Relaxed structures: CdSe/AlAs0.3125Sb0.6875 on InAs(110)

Each layer is strained to the substrate's lattice, and an alloy is one quasirandom cell.

A superlattice of the two layers (Al32As10Cd32Sb22Se32), relaxed in r2SCAN:
128
Lattice="8.6069 0 0 0 12.172 0 0 0 34.2619" pbc="T T T"
Se 6.455 4.421 0.988
Cd 4.305 6.047 0.988
Cd 4.311 12.13 1.033
Cd 8.599 12.147 0.951
Se 2.154 4.417 1.078
Cd -0.001 6.028 1.069
Se 2.15 10.506 1.06
Se 6.458 10.51 1.113
Cd 6.457 2.85 3.189
Cd 2.154 8.939 3.246
Se 4.306 1.32 3.315
Se 8.606 1.311 3.266
Cd 2.151 2.842 3.254
Se 0.006 7.404 3.338
Se 4.299 7.394 3.289
Cd 6.454 8.918 3.275
Se 6.454 4.348 5.395
Se 2.153 4.356 5.433
Se 2.15 10.455 5.425
Se 6.457 10.452 5.438
Cd 4.307 5.896 5.475
Cd 8.605 5.886 5.5
Cd 4.306 11.991 5.491
Cd 8.605 12.002 5.466
Cd 2.15 2.867 7.624
Cd 6.456 2.876 7.605
Cd 2.152 8.948 7.605
Cd 6.454 8.946 7.614
Se 4.305 1.333 7.654
Se 8.604 1.326 7.652
Se 0 7.405 7.658
Se 4.303 7.399 7.655
Se 2.153 4.359 9.815
Se 6.453 4.353 9.813
Cd 8.604 5.895 9.831
Se 2.15 10.455 9.787
Se 6.457 10.456 9.788
Cd -0.001 12.002 9.846
Cd 4.303 11.992 9.824
Cd 4.304 5.906 9.851
Se 4.305 1.305 12.011
Cd 2.151 2.838 11.981
Cd 6.455 2.847 11.996
Se 4.304 7.408 12.04
Se 8.605 7.414 11.997
Cd 2.152 8.956 11.963
Cd 6.454 8.956 11.959
Se 8.605 1.3 12.055
Cd 8.604 5.851 14.124
Se 6.461 10.437 14.148
Se 2.157 4.345 14.153
Se 6.449 4.336 14.187
Cd 4.305 5.877 14.207
Se 2.145 10.436 14.156
Cd 4.303 11.97 14.191
Cd -0.001 11.995 14.273
Se 4.3 1.461 16.304
Se 0.003 7.338 16.343
Se 0.002 1.457 16.437
Cd 2.135 9.006 16.408
Cd 6.47 8.983 16.383
Cd 2.159 3.104 16.515
Se 4.299 7.359 16.455
Cd 6.447 3.097 16.565
Al 4.309 0.157 18.344
Al 0.001 6.055 18.412
Sb 6.457 10.816 18.43
Al 8.595 0.215 18.537
As 2.147 4.761 18.534
Sb 2.148 10.819 18.477
As 6.461 4.766 18.583
Al 4.306 6.101 18.554
Sb 4.319 1.792 20.435
As 8.582 1.797 20.477
Al 2.049 3.22 20.461
As 4.327 7.7 20.487
Sb 8.594 7.742 20.458
Al 2.272 9.165 20.547
Al 6.343 9.198 20.509
Al 6.545 3.306 20.579
Al 0.001 0.287 22.483
Al 4.407 6.226 22.508
Al 4.302 0.221 22.581
As 6.451 4.746 22.636
Sb 2.154 4.753 22.628
Al 8.498 6.168 22.589
Sb 2.147 10.837 22.616
Sb 6.461 10.84 22.606
Sb 4.323 1.793 24.727
Sb 8.592 1.785 24.73
Sb 4.322 7.717 24.739
Sb 8.591 7.708 24.741
Al 6.45 3.403 24.765
Al 2.138 9.274 24.764
Al 6.471 9.302 24.777
Al 2.162 3.326 24.869
Al 4.317 0.195 26.836
Al 8.604 6.087 26.847
Al 8.594 0.27 26.942
As 2.154 4.758 26.901
As 6.457 4.755 26.884
Al 4.314 6.152 26.93
Sb 2.146 10.828 26.922
Sb 6.463 10.835 26.927
Sb 4.315 1.806 28.926
As 8.588 1.817 28.89
Al 2.052 3.238 28.875
Al 6.545 3.309 28.938
As 4.326 7.682 28.911
Sb 8.596 7.704 28.942
Al 2.267 9.139 28.996
Al 6.351 9.163 28.986
Al 0.002 0.277 30.855
Al 4.409 6.235 30.93
Al 4.301 0.207 31.034
As 6.451 4.748 31.025
Sb 2.155 4.761 31.072
Al 8.496 6.177 31.089
Sb 2.142 10.835 31.063
Sb 6.466 10.84 31.073
Sb 8.586 1.722 33.082
Al 6.447 3.287 33.073
Sb 4.327 7.77 33.103
Sb 4.326 1.717 33.19
Al 2.159 3.2 33.228
Sb 8.585 7.755 33.206
Al 2.141 9.267 33.223
Al 6.466 9.312 33.267
